Relaxed structures from a DFT study of MeOH adsorbed on bare β-Mo2N(001)

They can include metastable forms and reference structures, such as a clean host or a free molecule. Learned potentials proposed many of the starting structures, and made any amorphous part.

A slab (CH4Mo64N32O), relaxed in r2SCAN+rVV10 with the first 48 atoms held:
102
Lattice="12.0144 0 0 0 12.0144 0 0 0 23" pbc="T T F"
Mo 3.004 0 5
Mo 9.011 0 5
Mo 0 3.004 5
Mo 6.007 3.004 5
Mo 3.004 6.007 5
Mo 9.011 6.007 5
Mo 0 9.011 5
Mo 6.007 9.011 5
N 4.505 1.502 5.111
N 10.513 1.502 5.111
N 1.502 4.505 5.111
N 7.509 4.505 5.111
N 4.505 7.509 5.111
N 10.513 7.509 5.111
N 1.502 10.513 5.111
N 7.509 10.513 5.111
Mo 0 0 5.221
Mo 6.007 0 5.221
Mo 3.004 3.004 5.221
Mo 9.011 3.004 5.221
Mo 0 6.007 5.221
Mo 6.007 6.007 5.221
Mo 3.004 9.011 5.221
Mo 9.011 9.011 5.221
Mo 1.502 1.502 6.975
Mo 7.509 1.502 6.975
Mo 4.505 4.505 6.975
Mo 10.513 4.505 6.975
Mo 1.502 7.509 6.975
Mo 7.509 7.509 6.975
Mo 4.505 10.513 6.975
Mo 10.513 10.513 6.975
N 3.004 0 7.085
N 9.011 0 7.085
N 0 3.004 7.085
N 6.007 3.004 7.085
N 3.004 6.007 7.085
N 9.011 6.007 7.085
N 0 9.011 7.085
N 6.007 9.011 7.085
Mo 4.505 1.502 7.196
Mo 10.513 1.502 7.196
Mo 1.502 4.505 7.196
Mo 7.509 4.505 7.196
Mo 4.505 7.509 7.196
Mo 10.513 7.509 7.196
Mo 1.502 10.513 7.196
Mo 7.509 10.513 7.196
N 1.501 1.499 9.039
N 7.508 1.502 9.078
N 4.501 4.501 9.082
N 10.514 4.504 9.082
N 1.501 7.509 9.079
N 7.51 7.511 9.085
N 4.503 10.514 9.081
N 10.518 10.517 9.079
Mo 0.011 0.008 9.175
Mo 6.005 -0.001 9.185
Mo 2.99 2.99 9.182
Mo 9.01 3.009 9.182
Mo 6.003 6.003 9.19
Mo 12.011 6.006 9.186
Mo 3.006 9.012 9.185
Mo 9.018 9.018 9.191
Mo 2.996 0.011 9.319
Mo 9.009 -0.001 9.305
Mo 0.011 2.995 9.318
Mo 6.006 3.002 9.306
Mo 3.003 6.007 9.306
Mo 9.01 6.008 9.309
Mo 0.001 9.011 9.306
Mo 6.007 9.011 9.309
Mo 4.523 1.511 10.969
Mo 10.494 1.492 10.966
Mo 1.511 4.523 10.969
Mo 7.515 4.504 10.97
Mo 4.503 7.515 10.97
Mo 10.512 7.502 10.972
Mo 1.491 10.496 10.967
Mo 7.502 10.513 10.972
Mo 1.509 1.515 11.103
Mo 7.514 1.5 11.068
Mo 4.532 4.533 11.07
Mo 10.521 4.496 11.07
Mo 1.503 7.512 11.069
Mo 7.507 7.506 11.072
Mo 4.501 10.517 11.069
Mo 10.485 10.49 11.07
N 3.022 3.018 11.336
N 12.006 12.008 11.331
N 6.008 0.001 11.368
N 9.01 3.005 11.365
N 0 6.009 11.368
N 6.016 6.017 11.38
N 3.005 9.012 11.368
N 8.999 9 11.376
O 1.433 1.417 13.345
H 0.639 0.894 13.521
H 0.613 3.256 13.91
H 2.387 3.097 13.978
C 1.444 2.593 14.175
H 1.388 2.299 15.223

A slab (CH4Mo64N32O), relaxed in r2SCAN+rVV10 with the first 48 atoms held:
102
Lattice="12.0144 0 0 0 12.0144 0 0 0 23" pbc="T T F"
Mo 3.004 0 5
Mo 9.011 0 5
Mo 0 3.004 5
Mo 6.007 3.004 5
Mo 3.004 6.007 5
Mo 9.011 6.007 5
Mo 0 9.011 5
Mo 6.007 9.011 5
N 4.505 1.502 5.111
N 10.513 1.502 5.111
N 1.502 4.505 5.111
N 7.509 4.505 5.111
N 4.505 7.509 5.111
N 10.513 7.509 5.111
N 1.502 10.513 5.111
N 7.509 10.513 5.111
Mo 0 0 5.221
Mo 6.007 0 5.221
Mo 3.004 3.004 5.221
Mo 9.011 3.004 5.221
Mo 0 6.007 5.221
Mo 6.007 6.007 5.221
Mo 3.004 9.011 5.221
Mo 9.011 9.011 5.221
Mo 1.502 1.502 6.975
Mo 7.509 1.502 6.975
Mo 4.505 4.505 6.975
Mo 10.513 4.505 6.975
Mo 1.502 7.509 6.975
Mo 7.509 7.509 6.975
Mo 4.505 10.513 6.975
Mo 10.513 10.513 6.975
N 3.004 0 7.085
N 9.011 0 7.085
N 0 3.004 7.085
N 6.007 3.004 7.085
N 3.004 6.007 7.085
N 9.011 6.007 7.085
N 0 9.011 7.085
N 6.007 9.011 7.085
Mo 4.505 1.502 7.196
Mo 10.513 1.502 7.196
Mo 1.502 4.505 7.196
Mo 7.509 4.505 7.196
Mo 4.505 7.509 7.196
Mo 10.513 7.509 7.196
Mo 1.502 10.513 7.196
Mo 7.509 10.513 7.196
N 1.5 1.501 9.038
N 7.509 1.501 9.079
N 4.501 4.5 9.082
N 10.514 4.503 9.081
N 1.502 7.508 9.078
N 7.511 7.51 9.086
N 4.504 10.514 9.082
N 10.517 10.518 9.079
Mo 0.008 0.011 9.175
Mo 2.99 2.99 9.182
Mo 9.012 3.006 9.185
Mo -0.001 6.005 9.185
Mo 6.003 6.003 9.19
Mo 3.009 9.01 9.182
Mo 9.018 9.018 9.191
Mo 6.006 12.011 9.186
Mo 2.995 0.011 9.318
Mo 9.011 0 9.306
Mo 0.011 2.996 9.319
Mo 6.007 3.003 9.306
Mo 3.002 6.006 9.306
Mo 9.011 6.007 9.309
Mo -0.001 9.009 9.305
Mo 6.007 9.01 9.309
Mo 4.523 1.512 10.969
Mo 10.497 1.491 10.967
Mo 1.511 4.523 10.969
Mo 7.515 4.503 10.97
Mo 4.504 7.515 10.97
Mo 10.514 7.502 10.972
Mo 1.492 10.495 10.966
Mo 7.502 10.513 10.972
Mo 1.514 1.509 11.103
Mo 7.512 1.502 11.068
Mo 4.534 4.532 11.07
Mo 10.518 4.501 11.069
Mo 1.5 7.514 11.067
Mo 7.506 7.507 11.072
Mo 4.495 10.522 11.07
Mo 10.489 10.485 11.07
N 3.018 3.023 11.335
N 12.008 12.006 11.33
N 6.009 0 11.368
N 9.012 3.005 11.368
N 0 6.008 11.368
N 6.018 6.017 11.38
N 3.005 9.01 11.365
N 9 8.999 11.376
O 1.413 1.441 13.345
H 0.895 0.643 13.523
H 3.249 0.634 13.929
H 3.085 2.408 13.977
C 2.584 1.466 14.182
H 2.285 1.421 15.229

A slab (CH4Mo64N32O), relaxed in r2SCAN+rVV10 with the first 48 atoms held:
102
Lattice="12.0144 0 0 0 12.0144 0 0 0 23" pbc="T T F"
Mo 3.004 0 5
Mo 9.011 0 5
Mo 0 3.004 5
Mo 6.007 3.004 5
Mo 3.004 6.007 5
Mo 9.011 6.007 5
Mo 0 9.011 5
Mo 6.007 9.011 5
N 4.505 1.502 5.111
N 10.513 1.502 5.111
N 1.502 4.505 5.111
N 7.509 4.505 5.111
N 4.505 7.509 5.111
N 10.513 7.509 5.111
N 1.502 10.513 5.111
N 7.509 10.513 5.111
Mo 0 0 5.221
Mo 6.007 0 5.221
Mo 3.004 3.004 5.221
Mo 9.011 3.004 5.221
Mo 0 6.007 5.221
Mo 6.007 6.007 5.221
Mo 3.004 9.011 5.221
Mo 9.011 9.011 5.221
Mo 1.502 1.502 6.975
Mo 7.509 1.502 6.975
Mo 4.505 4.505 6.975
Mo 10.513 4.505 6.975
Mo 1.502 7.509 6.975
Mo 7.509 7.509 6.975
Mo 4.505 10.513 6.975
Mo 10.513 10.513 6.975
N 3.004 0 7.085
N 9.011 0 7.085
N 0 3.004 7.085
N 6.007 3.004 7.085
N 3.004 6.007 7.085
N 9.011 6.007 7.085
N 0 9.011 7.085
N 6.007 9.011 7.085
Mo 4.505 1.502 7.196
Mo 10.513 1.502 7.196
Mo 1.502 4.505 7.196
Mo 7.509 4.505 7.196
Mo 4.505 7.509 7.196
Mo 10.513 7.509 7.196
Mo 1.502 10.513 7.196
Mo 7.509 10.513 7.196
N 10.511 10.515 9.038
N 1.498 1.498 9.078
N 7.51 1.501 9.082
N 4.506 4.506 9.086
N 10.513 4.505 9.078
N 1.5 7.511 9.084
N 7.513 7.514 9.079
N 4.505 10.512 9.079
Mo 6.008 0.002 9.187
Mo 2.998 2.998 9.19
Mo 9.009 3.002 9.187
Mo 0.006 6.008 9.184
Mo 6.013 6.013 9.19
Mo 3.001 9.007 9.187
Mo 9.023 9.026 9.171
Mo 12.001 12.002 9.166
Mo 3.006 0.002 9.305
Mo -0.001 3.004 9.305
Mo 6.008 3.004 9.309
Mo 3.004 6.007 9.31
Mo 9.007 6.003 9.303
Mo 6.006 9.011 9.306
Mo 12.006 9.022 9.317
Mo 9.021 12.008 9.318
Mo 4.513 1.501 10.97
Mo 10.523 1.511 10.97
Mo 1.502 4.513 10.97
Mo 7.511 4.498 10.972
Mo 4.499 7.511 10.971
Mo 10.505 7.491 10.968
Mo 1.513 10.522 10.971
Mo 7.496 10.503 10.968
Mo 1.533 1.531 11.066
Mo 7.519 1.493 11.07
Mo 4.505 4.507 11.073
Mo 10.51 4.506 11.067
Mo 1.483 7.526 11.075
Mo 7.483 7.478 11.067
Mo 4.508 10.514 11.068
Mo 10.519 10.507 11.107
N 0.016 0.018 11.306
N 8.999 8.995 11.314
N 6.008 0.001 11.37
N 3.016 3.014 11.38
N 9.012 3.003 11.369
N 0 6.002 11.363
N 5.997 5.996 11.38
N 3.006 9.012 11.366
O 10.642 10.406 13.357
H 11.133 9.587 13.513
H 8.803 9.598 13.946
H 8.964 11.373 13.963
C 9.465 10.433 14.188
H 9.758 10.403 15.238

A slab (CH4Mo64N32O), relaxed in r2SCAN+rVV10 with the first 48 atoms held:
102
Lattice="12.0144 0 0 0 12.0144 0 0 0 23" pbc="T T F"
Mo 3.004 0 5
Mo 9.011 0 5
Mo 0 3.004 5
Mo 6.007 3.004 5
Mo 3.004 6.007 5
Mo 9.011 6.007 5
Mo 0 9.011 5
Mo 6.007 9.011 5
N 4.505 1.502 5.111
N 10.513 1.502 5.111
N 1.502 4.505 5.111
N 7.509 4.505 5.111
N 4.505 7.509 5.111
N 10.513 7.509 5.111
N 1.502 10.513 5.111
N 7.509 10.513 5.111
Mo 0 0 5.221
Mo 6.007 0 5.221
Mo 3.004 3.004 5.221
Mo 9.011 3.004 5.221
Mo 0 6.007 5.221
Mo 6.007 6.007 5.221
Mo 3.004 9.011 5.221
Mo 9.011 9.011 5.221
Mo 1.502 1.502 6.975
Mo 7.509 1.502 6.975
Mo 4.505 4.505 6.975
Mo 10.513 4.505 6.975
Mo 1.502 7.509 6.975
Mo 7.509 7.509 6.975
Mo 4.505 10.513 6.975
Mo 10.513 10.513 6.975
N 3.004 0 7.085
N 9.011 0 7.085
N 0 3.004 7.085
N 6.007 3.004 7.085
N 3.004 6.007 7.085
N 9.011 6.007 7.085
N 0 9.011 7.085
N 6.007 9.011 7.085
Mo 4.505 1.502 7.196
Mo 10.513 1.502 7.196
Mo 1.502 4.505 7.196
Mo 7.509 4.505 7.196
Mo 4.505 7.509 7.196
Mo 10.513 7.509 7.196
Mo 1.502 10.513 7.196
Mo 7.509 10.513 7.196
N 4.508 10.51 9.038
N 1.503 1.5 9.084
N 7.505 1.497 9.079
N 4.505 4.506 9.078
N 10.512 4.505 9.086
N 1.506 7.513 9.078
N 7.508 7.511 9.082
N 10.513 10.513 9.079
Mo 0.002 0.005 9.187
Mo 2.998 3.003 9.184
Mo 9.005 2.998 9.19
Mo 0.005 6.013 9.19
Mo 6.008 6.009 9.187
Mo 3.017 9.023 9.166
Mo 9.01 9.009 9.187
Mo 5.995 12 9.172
Mo 9.012 0.001 9.305
Mo 0 3.004 9.31
Mo 6.011 3.009 9.304
Mo 3.004 6.007 9.305
Mo 9.01 6.007 9.309
Mo 5.997 9.018 9.318
Mo 12.012 9.009 9.305
Mo 3.012 12.004 9.316
Mo 4.513 1.52 10.968
Mo 10.519 1.5 10.971
Mo 1.502 4.498 10.97
Mo 7.507 4.513 10.971
Mo 4.495 7.5 10.97
Mo 10.505 7.51 10.969
Mo 1.49 10.503 10.97
Mo 7.522 10.523 10.968
Mo 1.521 1.485 11.075
Mo 7.535 1.533 11.068
Mo 4.508 4.506 11.067
Mo 10.513 4.504 11.072
Mo 1.471 7.48 11.066
Mo 7.499 7.519 11.07
Mo 4.499 10.519 11.107
Mo 10.51 10.511 11.068
N 6.019 0.016 11.314
N 2.988 8.992 11.306
N 12.012 -0.001 11.365
N 3.004 3.009 11.363
N 9.021 3.015 11.379
N 6.007 6.008 11.369
N 12.002 5.997 11.38
N 9.01 9.01 11.369
O 4.364 10.623 13.357
H 3.845 11.426 13.505
H 6.069 9.714 13.979
H 6.171 11.493 13.957
C 5.535 10.638 14.196
H 5.233 10.661 15.243

A slab (CH4Mo64N32O), relaxed in rev-vdW-DF2 with the first 48 atoms held:
102
Lattice="12.0456 0 0 0 12.0456 0 0 0 23.0598" pbc="T T F"
Mo 3.012 0 5.013
Mo 9.034 0 5.013
Mo 0 3.012 5.013
Mo 6.023 3.012 5.013
Mo 3.012 6.023 5.013
Mo 9.034 6.023 5.013
Mo 0 9.034 5.013
Mo 6.023 9.034 5.013
N 4.517 1.506 5.124
N 10.54 1.506 5.124
N 1.506 4.517 5.124
N 7.529 4.517 5.124
N 4.517 7.529 5.124
N 10.54 7.529 5.124
N 1.506 10.54 5.124
N 7.529 10.54 5.124
Mo 0 0 5.235
Mo 6.023 0 5.235
Mo 3.012 3.012 5.235
Mo 9.034 3.012 5.235
Mo 0 6.023 5.235
Mo 6.023 6.023 5.235
Mo 3.012 9.034 5.235
Mo 9.034 9.034 5.235
Mo 1.506 1.506 6.993
Mo 7.529 1.506 6.993
Mo 4.517 4.517 6.993
Mo 10.54 4.517 6.993
Mo 1.506 7.529 6.993
Mo 7.529 7.529 6.993
Mo 4.517 10.54 6.993
Mo 10.54 10.54 6.993
N 3.012 0 7.103
N 9.034 0 7.103
N 0 3.012 7.103
N 6.023 3.012 7.103
N 3.012 6.023 7.103
N 9.034 6.023 7.103
N 0 9.034 7.103
N 6.023 9.034 7.103
Mo 4.517 1.506 7.215
Mo 10.54 1.506 7.215
Mo 1.506 4.517 7.215
Mo 7.529 4.517 7.215
Mo 4.517 7.529 7.215
Mo 10.54 7.529 7.215
Mo 1.506 10.54 7.215
Mo 7.529 10.54 7.215
N 1.504 1.506 9.067
N 7.528 1.505 9.104
N 4.513 4.513 9.108
N 10.541 4.515 9.108
N 1.506 7.528 9.104
N 7.53 7.529 9.11
N 4.516 10.541 9.108
N 10.543 10.544 9.105
Mo 0.007 0.009 9.199
Mo 3 3 9.206
Mo 9.035 3.013 9.208
Mo 6.02 6.02 9.212
Mo 12.044 6.021 9.208
Mo 3.017 9.034 9.205
Mo 9.041 9.04 9.212
Mo 6.022 12.042 9.208
Mo 3.003 0.01 9.337
Mo 9.035 0.001 9.327
Mo 0.009 3.004 9.338
Mo 6.023 3.011 9.325
Mo 3.01 6.021 9.326
Mo 9.035 6.023 9.329
Mo 0 9.033 9.325
Mo 6.023 9.034 9.329
Mo 4.534 1.514 11.006
Mo 10.523 1.497 11.006
Mo 1.514 4.535 11.007
Mo 7.533 4.516 11.009
Mo 4.517 7.533 11.01
Mo 10.54 7.523 11.011
Mo 1.498 10.522 11.006
Mo 7.523 10.54 11.011
Mo 1.514 1.512 11.136
Mo 7.53 1.507 11.101
Mo 4.54 4.539 11.103
Mo 10.543 4.514 11.102
Mo 1.504 7.532 11.1
Mo 7.526 7.527 11.104
Mo 4.509 10.547 11.104
Mo 10.521 10.518 11.103
N 6.025 0 11.385
N 3.024 3.027 11.357
N 9.034 3.012 11.386
N 0 6.024 11.386
N 6.031 6.03 11.396
N 3.013 9.032 11.383
N 9.025 9.024 11.392
N 12.04 12.037 11.351
O 1.395 1.429 13.381
H 0.918 0.593 13.557
H 3.295 0.766 13.99
H 2.974 2.532 14.07
C 2.55 1.538 14.246
H 2.232 1.443 15.293

A slab (CH4Mo64N32O), relaxed in vdW-DF2 with the first 48 atoms held:
102
Lattice="12.3616 0 0 0 12.3616 0 0 0 23.6647" pbc="T T F"
Mo 3.091 0 5.145
Mo 9.271 0 5.145
Mo 0 3.091 5.145
Mo 6.181 3.091 5.145
Mo 3.091 6.181 5.145
Mo 9.271 6.181 5.145
Mo 0 9.271 5.145
Mo 6.181 9.271 5.145
N 4.635 1.545 5.259
N 10.817 1.545 5.259
N 1.545 4.635 5.259
N 7.726 4.635 5.259
N 4.635 7.726 5.259
N 10.817 7.726 5.259
N 1.545 10.817 5.259
N 7.726 10.817 5.259
Mo 0 0 5.372
Mo 6.181 0 5.372
Mo 3.091 3.091 5.372
Mo 9.271 3.091 5.372
Mo 0 6.181 5.372
Mo 6.181 6.181 5.372
Mo 3.091 9.271 5.372
Mo 9.271 9.271 5.372
Mo 1.545 1.545 7.177
Mo 7.726 1.545 7.177
Mo 4.635 4.635 7.177
Mo 10.817 4.635 7.177
Mo 1.545 7.726 7.177
Mo 7.726 7.726 7.177
Mo 4.635 10.817 7.177
Mo 10.817 10.817 7.177
N 3.091 0 7.29
N 9.271 0 7.29
N 0 3.091 7.29
N 6.181 3.091 7.29
N 3.091 6.181 7.29
N 9.271 6.181 7.29
N 0 9.271 7.29
N 6.181 9.271 7.29
Mo 4.635 1.545 7.404
Mo 10.817 1.545 7.404
Mo 1.545 4.635 7.404
Mo 7.726 4.635 7.404
Mo 4.635 7.726 7.404
Mo 10.817 7.726 7.404
Mo 1.545 10.817 7.404
Mo 7.726 10.817 7.404
N 1.543 1.544 9.314
Mo 0.01 0.011 9.446
N 7.725 1.544 9.357
N 4.628 4.628 9.364
N 10.819 4.633 9.362
N 1.546 7.725 9.356
N 7.728 7.727 9.368
N 4.634 10.818 9.362
N 10.823 10.823 9.358
Mo 3.073 3.074 9.462
Mo 9.273 3.093 9.459
Mo 6.177 6.176 9.465
Mo 12.36 6.178 9.459
Mo 3.096 9.272 9.457
Mo 9.281 9.28 9.466
Mo 6.179 12.357 9.459
Mo 3.081 0.011 9.629
Mo 9.271 0.001 9.616
Mo 0.011 3.083 9.631
Mo 6.183 3.093 9.615
Mo 3.091 6.181 9.616
Mo 9.272 6.181 9.62
Mo 6.181 9.27 9.62
Mo 12.36 9.27 9.615
Mo 10.797 1.53 11.314
Mo 4.657 1.557 11.316
Mo 7.734 4.633 11.319
Mo 1.558 4.657 11.318
Mo 4.633 7.734 11.319
Mo 10.818 7.717 11.32
Mo 1.532 10.797 11.316
Mo 7.717 10.817 11.32
Mo 7.73 1.547 11.409
Mo 1.559 1.558 11.444
Mo 10.823 4.63 11.412
Mo 4.671 4.67 11.413
Mo 1.543 7.731 11.408
Mo 7.723 7.724 11.416
Mo 4.625 10.827 11.413
Mo 10.784 10.781 11.412
N 12.352 12.35 11.645
N 6.184 0.001 11.692
N 3.113 3.114 11.664
N 9.273 3.092 11.694
N 0.001 6.182 11.694
N 6.194 6.193 11.71
N 3.092 9.271 11.691
N 9.257 9.256 11.707
O 1.393 1.507 13.755
H 0.864 0.715 13.963
H 3.215 0.777 14.54
H 3.019 2.549 14.459
C 2.526 1.61 14.691
H 2.142 1.622 15.711

A slab (CH4Mo64N32O), relaxed in RPBE with the first 48 atoms held:
102
Lattice="12.137 0 0 0 12.137 0 0 0 23.2346" pbc="T T F"
Mo 3.035 0 5.051
Mo 9.103 0 5.051
Mo 0 3.035 5.051
Mo 6.068 3.035 5.051
Mo 3.035 6.068 5.051
Mo 9.103 6.068 5.051
Mo 0 9.103 5.051
Mo 6.068 9.103 5.051
N 4.551 1.517 5.163
N 10.62 1.517 5.163
N 1.517 4.551 5.163
N 7.586 4.551 5.163
N 4.551 7.586 5.163
N 10.62 7.586 5.163
N 1.517 10.62 5.163
N 7.586 10.62 5.163
Mo 0 0 5.274
Mo 6.068 0 5.274
Mo 3.035 3.035 5.274
Mo 9.103 3.035 5.274
Mo 0 6.068 5.274
Mo 6.068 6.068 5.274
Mo 3.035 9.103 5.274
Mo 9.103 9.103 5.274
Mo 1.517 1.517 7.046
Mo 7.586 1.517 7.046
Mo 4.551 4.551 7.046
Mo 10.62 4.551 7.046
Mo 1.517 7.586 7.046
Mo 7.586 7.586 7.046
Mo 4.551 10.62 7.046
Mo 10.62 10.62 7.046
N 3.035 0 7.157
N 9.103 0 7.157
N 0 3.035 7.157
N 6.068 3.035 7.157
N 3.035 6.068 7.157
N 9.103 6.068 7.157
N 0 9.103 7.157
N 6.068 9.103 7.157
Mo 4.551 1.517 7.269
Mo 10.62 1.517 7.269
Mo 1.517 4.551 7.269
Mo 7.586 4.551 7.269
Mo 4.551 7.586 7.269
Mo 10.62 7.586 7.269
Mo 1.517 10.62 7.269
Mo 7.586 10.62 7.269
N 1.516 1.517 9.152
N 7.585 1.517 9.178
N 4.548 4.548 9.18
N 10.622 4.549 9.18
N 1.517 7.585 9.178
N 7.587 7.586 9.184
N 4.55 10.621 9.181
N 10.623 10.623 9.177
Mo 0.007 0.009 9.291
Mo 3.021 3.023 9.296
Mo 9.103 3.037 9.295
Mo -0.001 6.067 9.296
Mo 6.066 6.066 9.298
Mo 3.039 9.102 9.294
Mo 9.109 9.108 9.298
Mo 6.068 12.133 9.296
Mo 3.027 0.01 9.414
Mo 9.102 -0.001 9.4
Mo 0.009 3.028 9.415
Mo 6.07 3.035 9.399
Mo 3.034 6.068 9.401
Mo 9.103 6.068 9.404
Mo 6.068 9.102 9.404
Mo 12.135 9.1 9.399
Mo 4.568 1.524 11.089
Mo 10.604 1.509 11.087
Mo 7.59 4.549 11.092
Mo 1.525 4.568 11.09
Mo 4.55 7.591 11.092
Mo 10.621 7.58 11.094
Mo 1.51 10.604 11.088
Mo 7.58 10.62 11.093
Mo 1.53 1.524 11.224
Mo 7.588 1.518 11.179
Mo 10.623 4.548 11.18
Mo 4.575 4.572 11.179
Mo 1.515 7.591 11.179
Mo 7.583 7.583 11.183
Mo 4.543 10.627 11.182
Mo 10.599 10.596 11.18
N 6.07 0 11.494
N 9.103 3.035 11.495
N 3.049 3.052 11.466
N 0 6.069 11.496
N 6.076 6.075 11.503
N 3.035 9.102 11.494
N 9.093 9.092 11.499
N 12.127 12.126 11.464
O 1.335 1.474 13.58
H 0.766 0.691 13.693
H 3.073 0.539 14.338
H 3.002 2.329 14.42
C 2.426 1.406 14.539
H 2.018 1.355 15.559
